Relaxed structures from a DFT study of interstitial O at the coincidence interface of B20 CoSi(001) with Ti-terminated TiN(111)

They can include metastable forms and reference structures, such as a clean host or a free molecule. Learned potentials proposed many of the starting structures, and made any amorphous part.

A periodic cell (Co72N45OSi72Ti60), relaxed in r2SCAN with the first 54 atoms held:
250
Lattice="8.7644 0 0 -4.3822 13.1466 0 -0.7296 0.1152 23.0593" pbc="T T T"
N 1.45 0.997 18.618
N 7.294 0.954 18.637
N 2.917 3.534 18.581
N 0.014 3.611 18.566
N 5.823 3.569 18.634
N -1.472 6.168 18.585
N 1.44 6.208 18.599
N 4.365 6.162 18.616
N 4.38 0.949 18.683
N -2.945 8.817 18.679
N -0.006 8.824 18.674
N 2.901 8.774 18.662
N -1.475 11.44 18.699
N -4.361 11.509 18.673
N 1.457 11.472 18.734
Ti 2.895 5.268 19.647
Ti -1.435 2.768 19.661
Ti -1.472 7.897 19.737
Ti 2.973 10.552 19.706
Ti 0.004 0.122 19.779
Ti 2.877 0.099 19.753
Ti 4.371 2.693 19.843
Ti 1.453 2.789 19.82
Ti 5.835 5.296 19.815
Ti -0.015 5.352 19.8
Ti 4.337 7.865 19.83
Ti -2.953 10.542 19.849
Ti 1.444 7.903 19.906
Ti -0.01 10.596 19.942
Ti 1.472 13.241 19.915
Co -0.924 4.048 21.729
Co 3.558 4.154 21.725
Si 2.731 1.835 21.796
Si -1.687 6.347 21.818
Si 2.69 6.474 21.803
Si 6.923 1.785 21.872
Co -0.784 8.612 21.863
Co 3.519 8.699 21.856
Co -0.718 12.825 21.891
Co 3.406 12.785 21.879
Si -1.666 10.73 22
Si 2.469 10.727 22.034
Si 1.313 4.169 22.196
Si -3.056 12.839 22.184
Si 5.69 4.057 22.405
Si -3.041 8.518 22.393
Co 0.435 1.923 22.494
Co 0.453 6.366 22.608
Co 4.849 6.366 22.59
Si 1.326 8.508 22.609
Co 4.795 1.92 22.721
Co -3.926 10.729 22.677
Si 1.307 12.811 22.71
Co 0.402 10.696 22.89
Co -1.023 5.257 0.842
Co 3.341 5.264 0.801
Co 3.318 0.841 0.852
Co 7.77 0.881 0.94
Si -0.121 3.108 0.875
Si 4.197 3.13 0.886
Si -0.15 7.503 0.945
Si 4.257 7.522 0.929
Co -1.054 9.618 0.973
Co 3.359 9.655 1.012
Si 4.262 11.874 1.02
Si -0.186 11.891 1.051
Si 1.22 0.922 1.691
Si 1.224 5.294 1.667
Si 5.598 5.302 1.662
Si 5.585 0.931 1.775
Co 2.09 3.053 1.757
Co 6.492 3.063 1.775
Co -2.291 7.447 1.801
Co 2.103 7.443 1.807
Si -3.167 9.693 1.768
Si 1.216 9.677 1.861
Co -2.298 11.832 1.869
Co 2.102 11.837 1.902
Co -0.094 3.988 3.031
Co 4.28 3.992 3.023
Si 3.395 1.753 3.111
Si 7.8 1.76 3.132
Si -0.968 6.12 3.088
Si 3.419 6.125 3.083
Co -0.109 8.354 3.107
Co 4.287 8.368 3.099
Co -0.107 12.769 3.137
Co 4.294 12.771 3.13
Si -0.98 10.515 3.189
Si 3.425 10.526 3.203
Si 2.042 3.942 3.891
Si 6.428 3.945 3.897
Co 1.176 1.798 3.99
Co 5.548 1.799 3.989
Co 1.17 6.183 3.956
Co 5.551 6.181 3.951
Si -2.333 8.327 3.951
Si 2.053 8.324 3.961
Co -3.206 10.569 4.044
Si -2.347 12.71 3.987
Si 2.042 12.712 4.003
Co 1.166 10.571 4.053
Co -1.008 5.267 5.226
Co 3.366 5.266 5.216
Co 3.359 0.884 5.282
Co 7.759 0.887 5.285
Si -0.144 3.124 5.286
Si 4.23 3.121 5.27
Si -0.136 7.514 5.32
Si 4.253 7.518 5.31
Co -1.02 9.654 5.318
Co 3.369 9.655 5.318
Si -0.15 11.888 5.382
Si 4.244 11.892 5.383
Si 5.612 0.924 6.141
Co 2.096 3.065 6.141
Co 6.492 3.06 6.139
Si 1.228 5.322 6.08
Si 5.623 5.312 6.065
Si 1.218 0.931 6.161
Co -2.281 7.475 6.168
Co 2.096 7.485 6.168
Si -3.143 9.714 6.187
Si 1.232 9.719 6.189
Co 2.106 11.843 6.247
Co -2.285 11.839 6.258
Co -0.077 3.999 7.402
Co 4.311 3.994 7.372
Si 3.43 6.16 7.412
Si 3.413 1.751 7.505
Si -0.945 6.155 7.467
Co -0.076 8.394 7.471
Co 4.319 8.396 7.468
Co -4.459 12.775 7.524
Co -0.065 12.768 7.506
Si 7.813 1.756 7.559
Si -0.956 10.531 7.621
Si 3.437 10.542 7.613
Si 2.039 3.948 8.232
Si 6.466 3.958 8.242
Co 5.596 1.789 8.332
Co 1.171 6.23 8.288
Co 5.574 6.191 8.251
Si 2.069 8.341 8.333
Co 1.162 1.833 8.417
Si -2.287 8.311 8.351
Co 1.19 10.578 8.446
Si -2.353 12.692 8.404
Si 2.089 12.721 8.408
Co -3.205 10.56 8.484
Co 3.383 5.261 9.449
Co 3.371 0.864 9.624
Si 4.26 3.13 9.63
Co -0.971 5.258 9.568
Si 4.295 7.438 9.735
Co 3.414 9.58 9.733
Co 7.775 0.903 9.807
Co -0.959 9.574 9.762
Si -0.134 3.153 9.939
Si -0.074 7.434 9.959
Si -0.119 11.885 9.96
Si 4.266 11.78 10.133
Si 5.467 5.215 10.291
Si 1.317 5.251 10.326
Co 2.267 3.102 10.427
Co 6.307 3.15 10.415
Si 5.513 1.014 10.49
Co -2.283 7.233 10.492
Co 2.191 7.353 10.477
Si -3.118 9.462 10.549
Si 1.276 9.599 10.534
Si 1.298 0.959 10.552
Co -2.261 11.785 10.631
Co 2.041 11.904 10.625
O -0.108 3.487 11.685
Ti 4.37 2.662 12.434
Ti 2.892 5.331 12.428
Ti 4.367 8.023 12.441
Ti 2.904 0.07 12.532
Ti -0.039 5.386 12.496
Ti -1.504 8.05 12.535
Ti -0.012 10.621 12.531
Ti -4.407 13.137 12.526
Ti 7.241 2.578 12.597
Ti 1.431 2.676 12.618
Ti 1.44 8.026 12.618
Ti 2.903 10.573 12.565
Ti 5.881 5.364 12.667
Ti -2.949 10.655 12.711
Ti 1.471 13.141 12.708
N 4.369 4.44 13.624
N 2.927 1.809 13.699
N -1.47 4.413 13.713
N 1.441 4.484 13.68
N -0.029 7.125 13.701
N 2.911 7.101 13.677
N 5.821 7.147 13.699
N -1.482 9.759 13.74
N -0.027 12.34 13.738
N -0.027 1.768 13.758
N 5.79 1.795 13.767
N 4.357 9.712 13.754
N 1.447 9.752 13.776
N 2.92 12.302 13.798
N -2.93 12.387 13.777
Ti 1.449 0.941 14.945
Ti 4.349 0.954 14.947
Ti -0.036 3.601 14.934
Ti 2.935 3.583 14.868
Ti 5.805 3.552 14.905
Ti -1.471 6.224 14.91
Ti 1.45 6.207 14.872
Ti 4.349 6.203 14.869
Ti -2.943 8.832 14.942
Ti -0.027 8.842 14.934
Ti 2.914 8.829 14.938
Ti 7.298 0.923 14.978
Ti 1.432 11.441 14.973
Ti -1.45 11.474 14.968
Ti 4.357 11.475 14.989
N -0.011 5.349 16.15
N 2.911 5.335 16.127
N 5.822 5.336 16.144
N 1.461 2.709 16.159
N 4.364 2.699 16.163
N 7.281 2.698 16.165
N -1.48 7.966 16.186
N 1.442 7.969 16.187
N 4.366 7.955 16.175
N -2.93 10.584 16.223
N -0.016 10.583 16.231
N 2.906 10.572 16.216
N -4.391 13.215 16.208
N -1.466 13.205 16.212
N 1.436 13.201 16.225
Ti 0.005 1.826 17.41
Ti 2.914 1.83 17.42
Ti 5.822 1.814 17.424
Ti 1.44 4.444 17.356
Ti 4.388 4.443 17.399
Ti -1.484 4.469 17.403
Ti -0.004 7.08 17.415
Ti 2.904 7.089 17.416
Ti 5.815 7.075 17.424
Ti -2.937 12.325 17.431
Ti -1.468 9.722 17.484
Ti 1.434 9.717 17.486
Ti 4.372 9.707 17.47
Ti 0.004 12.327 17.51
Ti 2.907 12.353 17.474

A periodic cell (Co72N45OSi72Ti60), relaxed in r2SCAN with the first 54 atoms held:
250
Lattice="8.7644 0 0 -4.3822 13.1466 0 -0.7296 0.1152 23.0593" pbc="T T T"
N 1.45 0.997 18.618
N 7.294 0.954 18.637
N 2.917 3.534 18.581
N 0.014 3.611 18.566
N 5.823 3.569 18.634
N -1.472 6.168 18.585
N 1.44 6.208 18.599
N 4.365 6.162 18.616
N 4.38 0.949 18.683
N -2.945 8.817 18.679
N -0.006 8.824 18.674
N 2.901 8.774 18.662
N -1.475 11.44 18.699
N -4.361 11.509 18.673
N 1.457 11.472 18.734
Ti 2.895 5.268 19.647
Ti -1.435 2.768 19.661
Ti -1.472 7.897 19.737
Ti 2.973 10.552 19.706
Ti 0.004 0.122 19.779
Ti 2.877 0.099 19.753
Ti 4.371 2.693 19.843
Ti 1.453 2.789 19.82
Ti 5.835 5.296 19.815
Ti -0.015 5.352 19.8
Ti 4.337 7.865 19.83
Ti -2.953 10.542 19.849
Ti 1.444 7.903 19.906
Ti -0.01 10.596 19.942
Ti 1.472 13.241 19.915
Co -0.924 4.048 21.729
Co 3.558 4.154 21.725
Si 2.731 1.835 21.796
Si -1.687 6.347 21.818
Si 2.69 6.474 21.803
Si 6.923 1.785 21.872
Co -0.784 8.612 21.863
Co 3.519 8.699 21.856
Co -0.718 12.825 21.891
Co 3.406 12.785 21.879
Si -1.666 10.73 22
Si 2.469 10.727 22.034
Si 1.313 4.169 22.196
Si -3.056 12.839 22.184
Si 5.69 4.057 22.405
Si -3.041 8.518 22.393
Co 0.435 1.923 22.494
Co 0.453 6.366 22.608
Co 4.849 6.366 22.59
Si 1.326 8.508 22.609
Co 4.795 1.92 22.721
Co -3.926 10.729 22.677
Si 1.307 12.811 22.71
Co 0.402 10.696 22.89
Co -1.027 5.261 0.842
Co 3.337 5.268 0.801
Co 3.314 0.847 0.853
Co 7.765 0.886 0.941
Si -0.125 3.112 0.875
Si 4.194 3.134 0.884
Si -0.153 7.507 0.943
Si 4.253 7.527 0.927
Co -1.058 9.624 0.972
Co 3.355 9.66 1.012
Si -0.189 11.897 1.049
Si 4.259 11.88 1.019
Si 1.215 0.931 1.691
Si 1.219 5.3 1.666
Si 5.594 5.309 1.662
Si 5.58 0.941 1.776
Co 2.085 3.061 1.755
Co 6.486 3.071 1.775
Co -2.296 7.456 1.798
Co 2.098 7.451 1.805
Si -3.172 9.703 1.766
Si 1.211 9.687 1.861
Co -2.304 11.845 1.866
Co 2.096 11.849 1.901
Co -0.103 3.999 3.03
Co 4.274 4.002 3.022
Si 3.388 1.766 3.113
Si 7.792 1.773 3.133
Si -0.977 6.13 3.085
Si 3.413 6.135 3.079
Co -0.119 8.366 3.103
Co 4.279 8.381 3.094
Co -0.117 12.784 3.135
Co 4.285 12.786 3.128
Si -0.988 10.53 3.184
Si 3.418 10.541 3.198
Si 2.033 3.954 3.887
Si 6.419 3.957 3.898
Co 5.543 6.193 3.949
Si -2.342 8.343 3.946
Co 1.166 1.813 3.988
Co 5.541 1.815 3.991
Co 1.16 6.196 3.951
Si 2.044 8.341 3.953
Co -3.216 10.59 4.039
Co 1.155 10.593 4.046
Si -2.356 12.731 3.985
Si 2.033 12.733 4.002
Co -1.023 5.281 5.225
Co 3.356 5.28 5.211
Co 3.349 0.905 5.287
Co 7.743 0.911 5.293
Si -0.159 3.139 5.292
Si 4.225 3.136 5.272
Si -0.153 7.528 5.309
Si 4.241 7.536 5.296
Co -1.033 9.679 5.312
Co 3.356 9.681 5.309
Si -0.16 11.915 5.382
Si 4.232 11.92 5.381
Co 2.083 3.074 6.125
Si 1.213 5.336 6.068
Si 5.61 5.328 6.068
Co 2.085 7.507 6.147
Si 1.202 0.955 6.167
Si 5.603 0.955 6.157
Co 6.482 3.082 6.155
Co -2.296 7.493 6.162
Si -3.158 9.743 6.175
Si 1.217 9.749 6.175
Co 2.092 11.878 6.245
Co -2.302 11.873 6.254
Co -0.09 4.027 7.405
Co 4.301 4.011 7.374
Si 3.421 6.183 7.395
Co -0.116 8.421 7.449
Co 4.301 8.422 7.445
Si 3.398 1.773 7.516
Si -0.985 6.153 7.474
Co -4.482 12.811 7.524
Co -0.082 12.8 7.511
Si 7.8 1.797 7.604
Si -0.977 10.576 7.604
Si 3.419 10.578 7.598
Si 2.053 3.935 8.185
Si 6.458 3.982 8.273
Co 1.151 6.25 8.259
Co 5.56 6.206 8.26
Si -2.323 8.355 8.33
Si 2.054 8.395 8.277
Co 5.581 1.839 8.363
Co 1.135 1.866 8.445
Co 1.17 10.617 8.427
Si -2.37 12.737 8.406
Si 2.072 12.757 8.416
Co -3.234 10.603 8.471
Co 3.325 5.286 9.429
Co 3.347 0.915 9.653
Si 4.227 3.171 9.67
Co -1.006 5.261 9.651
Si -0.167 7.542 9.689
Si 4.28 7.488 9.699
Co 3.396 9.615 9.704
Co -0.994 9.657 9.733
Co 7.748 0.902 9.863
Si -0.14 11.923 9.96
Si 4.242 11.8 10.138
Si 1.206 5.177 10.175
Si -0.149 3.126 10.274
Si 5.38 5.279 10.325
Co 2.159 7.462 10.369
Si 5.489 1.053 10.502
Co 2.18 3.185 10.467
Co 6.327 3.222 10.49
Co -2.295 7.289 10.476
Si -3.146 9.5 10.537
Si 1.245 9.62 10.518
Si 1.28 0.98 10.567
Co -2.283 11.808 10.629
Co 2.016 11.909 10.629
O 1.374 6.207 11.593
Ti 2.985 5.289 12.395
Ti 4.384 8.023 12.446
Ti 2.901 0.073 12.529
Ti 4.393 2.652 12.47
Ti -0.086 5.231 12.548
Ti -1.513 8.034 12.539
Ti -0.011 10.615 12.536
Ti -4.397 13.139 12.529
Ti 7.295 2.624 12.598
Ti 1.409 2.671 12.621
Ti 1.433 8.017 12.607
Ti 2.907 10.566 12.56
Ti 5.887 5.343 12.664
Ti -2.943 10.652 12.712
Ti 1.479 13.144 12.696
N 2.919 1.814 13.686
N 5.825 1.799 13.748
N -1.471 4.387 13.74
N 4.386 4.426 13.654
N 1.452 4.46 13.684
N -0.037 7.071 13.691
N 2.915 7.085 13.671
N 5.822 7.13 13.705
N -1.476 9.748 13.736
N -0.022 12.342 13.731
N -0.02 1.766 13.754
N 1.447 9.749 13.776
N 4.359 9.708 13.755
N 2.926 12.301 13.79
N -2.929 12.384 13.776
Ti 1.456 0.938 14.939
Ti 2.932 3.57 14.875
Ti 5.821 3.554 14.897
Ti -1.48 6.204 14.925
Ti 1.451 6.19 14.876
Ti 4.358 6.199 14.885
Ti -2.938 8.833 14.941
Ti 2.911 8.83 14.934
Ti -0.027 8.851 14.944
Ti 4.359 0.949 14.952
Ti 7.3 0.922 14.967
Ti -0.035 3.567 14.957
Ti 1.436 11.437 14.962
Ti -1.448 11.468 14.962
Ti 4.359 11.47 14.99
N 2.915 5.33 16.13
N 1.465 2.702 16.162
N 4.367 2.691 16.163
N 7.285 2.687 16.174
N -0.011 5.338 16.152
N 5.821 5.332 16.154
N -1.476 7.957 16.181
N 1.443 7.961 16.179
N 4.366 7.952 16.172
N -2.928 10.582 16.221
N -0.014 10.579 16.226
N 2.908 10.571 16.213
N -4.389 13.212 16.207
N -1.46 13.205 16.205
N 1.439 13.202 16.218
Ti 0.01 1.819 17.411
Ti 2.911 1.827 17.424
Ti 5.824 1.812 17.427
Ti 1.443 4.445 17.359
Ti 4.389 4.439 17.402
Ti -1.483 4.468 17.408
Ti -0.002 7.08 17.417
Ti 2.903 7.088 17.417
Ti 5.816 7.077 17.425
Ti -2.933 12.322 17.433
Ti -1.468 9.719 17.484
Ti 1.436 9.712 17.481
Ti 4.373 9.703 17.466
Ti 0.005 12.326 17.505
Ti 2.904 12.351 17.474

A periodic cell (Co72N45OSi72Ti60), relaxed in r2SCAN with the first 54 atoms held:
250
Lattice="8.7644 0 0 -4.3822 13.1466 0 -0.7296 0.1152 23.0593" pbc="T T T"
N 1.45 0.997 18.618
N 7.294 0.954 18.637
N 2.917 3.534 18.581
N 0.014 3.611 18.566
N 5.823 3.569 18.634
N -1.472 6.168 18.585
N 1.44 6.208 18.599
N 4.365 6.162 18.616
N 4.38 0.949 18.683
N -2.945 8.817 18.679
N -0.006 8.824 18.674
N 2.901 8.774 18.662
N -1.475 11.44 18.699
N -4.361 11.509 18.673
N 1.457 11.472 18.734
Ti 2.895 5.268 19.647
Ti -1.435 2.768 19.661
Ti -1.472 7.897 19.737
Ti 2.973 10.552 19.706
Ti 0.004 0.122 19.779
Ti 2.877 0.099 19.753
Ti 4.371 2.693 19.843
Ti 1.453 2.789 19.82
Ti 5.835 5.296 19.815
Ti -0.015 5.352 19.8
Ti 4.337 7.865 19.83
Ti -2.953 10.542 19.849
Ti 1.444 7.903 19.906
Ti -0.01 10.596 19.942
Ti 1.472 13.241 19.915
Co -0.924 4.048 21.729
Co 3.558 4.154 21.725
Si 2.731 1.835 21.796
Si -1.687 6.347 21.818
Si 2.69 6.474 21.803
Si 6.923 1.785 21.872
Co -0.784 8.612 21.863
Co 3.519 8.699 21.856
Co -0.718 12.825 21.891
Co 3.406 12.785 21.879
Si -1.666 10.73 22
Si 2.469 10.727 22.034
Si 1.313 4.169 22.196
Si -3.056 12.839 22.184
Si 5.69 4.057 22.405
Si -3.041 8.518 22.393
Co 0.435 1.923 22.494
Co 0.453 6.366 22.608
Co 4.849 6.366 22.59
Si 1.326 8.508 22.609
Co 4.795 1.92 22.721
Co -3.926 10.729 22.677
Si 1.307 12.811 22.71
Co 0.402 10.696 22.89
Co -1.028 5.27 0.843
Co 3.337 5.277 0.802
Co 3.313 0.857 0.854
Co 7.764 0.896 0.942
Si -0.125 3.122 0.876
Si 4.195 3.143 0.885
Si -0.153 7.517 0.942
Si 4.253 7.537 0.926
Co -1.059 9.634 0.973
Co 3.354 9.67 1.012
Si -0.188 11.908 1.048
Si 4.26 11.891 1.02
Si 1.215 0.95 1.693
Si 1.219 5.315 1.669
Si 5.593 5.323 1.663
Si 5.58 0.958 1.779
Co 2.083 3.078 1.758
Co 6.484 3.087 1.776
Co -2.297 7.472 1.796
Co 2.097 7.467 1.805
Si -3.172 9.721 1.767
Si 1.211 9.705 1.863
Co -2.304 11.865 1.866
Co 2.094 11.868 1.902
Co -0.104 4.02 3.031
Co 4.271 4.022 3.022
Si 3.387 1.791 3.117
Si 7.791 1.797 3.136
Si -0.978 6.152 3.085
Si 3.41 6.155 3.078
Co -0.12 8.388 3.099
Co 4.277 8.403 3.091
Co -0.119 12.809 3.134
Co 4.284 12.812 3.128
Si -0.987 10.555 3.181
Si 3.418 10.567 3.194
Si 2.03 3.981 3.894
Si 6.418 3.984 3.898
Co 5.54 6.222 3.945
Si -2.341 8.374 3.94
Co 1.165 1.846 3.995
Co 5.537 1.846 3.994
Co 1.156 6.224 3.951
Si 2.042 8.37 3.95
Co -3.217 10.625 4.033
Co 1.154 10.627 4.044
Si -2.355 12.765 3.986
Si 2.032 12.767 4.003
Co -1.026 5.315 5.226
Co 3.348 5.313 5.21
Co 3.344 0.946 5.297
Co 7.741 0.948 5.299
Si -0.159 3.174 5.297
Si 4.216 3.171 5.283
Si -0.153 7.566 5.31
Si 4.238 7.573 5.289
Co -1.031 9.719 5.308
Co 3.349 9.722 5.304
Si -0.159 11.957 5.384
Si 4.234 11.961 5.381
Si 1.207 5.377 6.079
Si 5.608 5.367 6.06
Co 2.075 7.551 6.149
Si 1.204 1.004 6.178
Si 5.598 1.003 6.166
Co 2.077 3.123 6.16
Co 6.477 3.121 6.154
Co -2.29 7.538 6.151
Si -3.151 9.794 6.164
Si 1.216 9.796 6.175
Co 2.087 11.929 6.248
Co -2.299 11.923 6.257
Co -0.107 4.073 7.406
Co 4.305 4.06 7.378
Si 3.401 6.223 7.375
Co -0.1 8.474 7.448
Co 4.292 8.487 7.415
Si 3.396 1.837 7.544
Si -0.974 6.217 7.486
Co -4.478 12.861 7.532
Co -0.084 12.857 7.515
Si 7.796 1.843 7.606
Si -0.967 10.626 7.604
Si 3.418 10.637 7.581
Co 5.547 6.272 8.215
Si 1.989 4.014 8.251
Si 6.47 4.032 8.261
Co 1.135 6.307 8.274
Si -2.301 8.429 8.294
Si 2.041 8.437 8.288
Co 5.577 1.905 8.382
Co -3.22 10.659 8.448
Co 1.168 10.677 8.427
Si -2.356 12.795 8.414
Si 2.066 12.819 8.419
Co 1.127 1.926 8.467
Co 3.315 5.336 9.381
Si 4.267 7.614 9.581
Co 3.363 0.97 9.681
Si 4.233 3.254 9.711
Co -0.973 5.319 9.652
Co -0.96 9.698 9.729
Co 3.388 9.706 9.675
Co 7.753 0.968 9.86
Si -0.079 7.554 9.886
Si -0.128 11.979 9.986
Si 4.254 11.873 10.083
Si -0.131 3.209 10.228
Si 5.467 5.386 10.224
Si 1.274 5.394 10.351
Co -2.253 7.406 10.38
Co 2.176 7.486 10.406
Si 5.525 1.131 10.524
Co 2.179 3.25 10.512
Co 6.329 3.348 10.526
Si -3.141 9.553 10.512
Si 1.262 9.664 10.513
Si 1.283 1.028 10.577
Co -2.284 11.841 10.626
Co 2.042 11.952 10.623
O 4.46 5.934 11.593
Ti 4.414 7.937 12.361
Ti 4.383 2.632 12.5
Ti -0.048 5.244 12.511
Ti 2.836 5.298 12.455
Ti -1.496 8.029 12.52
Ti -0.014 10.618 12.529
Ti 2.915 10.554 12.545
Ti -4.405 13.127 12.516
Ti -1.489 13.206 12.537
Ti 1.409 2.638 12.642
Ti 7.292 2.581 12.58
Ti 1.441 7.99 12.592
Ti 5.906 5.27 12.685
Ti -2.952 10.635 12.715
Ti 1.473 13.135 12.694
N 2.911 1.799 13.707
N -1.439 4.355 13.734
N 1.425 4.425 13.712
N 4.367 4.391 13.691
N -0.031 7.048 13.651
N 2.912 7.067 13.667
N 5.835 7.101 13.695
N -1.477 9.732 13.724
N 4.358 9.689 13.742
N -0.023 12.328 13.737
N -0.02 1.747 13.759
N 5.828 1.786 13.758
N 1.456 9.729 13.752
N 2.923 12.288 13.787
N -2.931 12.37 13.776
Ti 1.452 0.919 14.947
Ti 5.838 3.523 14.923
Ti -0.025 3.572 14.949
Ti 2.923 3.551 14.897
Ti -1.457 6.193 14.914
Ti 1.434 6.175 14.879
Ti 4.352 6.183 14.892
Ti -2.939 8.813 14.929
Ti -0.022 8.819 14.916
Ti 2.918 8.809 14.918
Ti 4.359 0.93 14.951
Ti 7.3 0.91 14.965
Ti -1.447 11.447 14.963
Ti 1.438 11.42 14.959
Ti 4.358 11.457 14.985
N 2.909 5.323 16.137
N 1.464 2.686 16.176
N 4.37 2.682 16.165
N 7.288 2.671 16.18
N -0.01 5.332 16.158
N 5.828 5.322 16.153
N 4.367 7.944 16.168
N -1.476 7.952 16.174
N 1.445 7.954 16.172
N -2.928 10.571 16.216
N -0.012 10.565 16.22
N 2.907 10.558 16.208
N -4.391 13.2 16.21
N -1.46 13.191 16.208
N 1.44 13.189 16.22
Ti 0.007 1.815 17.411
Ti 2.917 1.822 17.428
Ti 5.822 1.805 17.429
Ti 1.442 4.441 17.36
Ti 4.39 4.439 17.407
Ti -1.482 4.466 17.406
Ti -0.004 7.073 17.406
Ti 2.904 7.086 17.417
Ti 5.816 7.07 17.422
Ti -2.933 12.315 17.433
Ti -1.467 9.715 17.479
Ti 1.436 9.708 17.477
Ti 4.372 9.697 17.461
Ti 0.005 12.321 17.508
Ti 2.906 12.345 17.473
